Relaxed structures from a DFT study of the reaction SiH4* + Br* → SiH3* + HBr* on Mo(110) precovered with 6.2 Br per nm²

They can include metastable forms and reference structures, such as a clean host or a free molecule. Learned potentials proposed many of the starting structures, and made any amorphous part.

A slab (Br7Mo64), relaxed in rev-vdW-DF2 with the first 32 atoms held:
71
Lattice="10.9074 0 0 -3.6358 10.2836 0 0 0 27.5" pbc="T T F"
Mo 0 0 6
Mo 2.727 0 6
Mo 5.454 0 6
Mo 8.181 0 6
Mo -0.909 2.571 6
Mo 1.818 2.571 6
Mo 4.545 2.571 6
Mo 7.272 2.571 6
Mo -1.818 5.142 6
Mo 0.909 5.142 6
Mo 3.636 5.142 6
Mo 6.363 5.142 6
Mo -2.727 7.713 6
Mo 0 7.713 6
Mo 2.727 7.713 6
Mo 5.454 7.713 6
Mo 0.909 1.285 8.226
Mo 3.636 1.285 8.226
Mo 6.363 1.285 8.226
Mo 9.089 1.285 8.226
Mo 0 3.856 8.226
Mo 2.727 3.856 8.226
Mo 5.454 3.856 8.226
Mo 8.181 3.856 8.226
Mo -0.909 6.427 8.226
Mo 1.818 6.427 8.226
Mo 4.545 6.427 8.226
Mo 7.272 6.427 8.226
Mo -1.818 8.998 8.226
Mo 0.909 8.998 8.226
Mo 3.636 8.998 8.226
Mo 6.363 8.998 8.226
Mo 8.164 0.013 10.418
Mo 6.378 5.123 10.425
Mo -1.802 5.15 10.437
Mo 0.895 5.158 10.447
Mo 1.806 10.282 10.449
Mo 1.817 2.571 10.471
Mo 4.55 2.577 10.495
Mo 7.27 2.571 10.456
Mo 9.995 2.566 10.478
Mo 3.643 5.142 10.49
Mo 0.001 7.716 10.47
Mo 2.734 7.718 10.457
Mo 5.453 7.711 10.485
Mo 8.173 7.707 10.455
Mo -0.897 10.271 10.45
Mo 7.269 10.281 10.489
Mo 6.457 1.218 12.568
Mo 0.984 1.255 12.578
Mo 2.641 3.888 12.565
Mo 8.112 3.923 12.551
Mo 4.638 6.333 12.576
Mo -0.924 6.432 12.559
Mo 0.928 8.992 12.563
Mo 6.271 9.081 12.572
Mo 3.613 1.294 12.735
Mo 9.124 1.29 12.71
Mo 0.002 3.847 12.727
Mo 1.818 6.44 12.729
Mo 7.309 6.419 12.653
Mo -1.819 8.988 12.729
Mo 3.599 9.009 12.658
Mo 5.43 3.838 12.765
Br 7.144 2.714 14.713
Br 3.511 7.33 14.74
Br 7.4 8.091 14.74
Br -0.174 1.975 14.796
Br 3.697 3.163 14.805
Br 0.174 5.679 14.791
Br -0.173 9.738 14.795
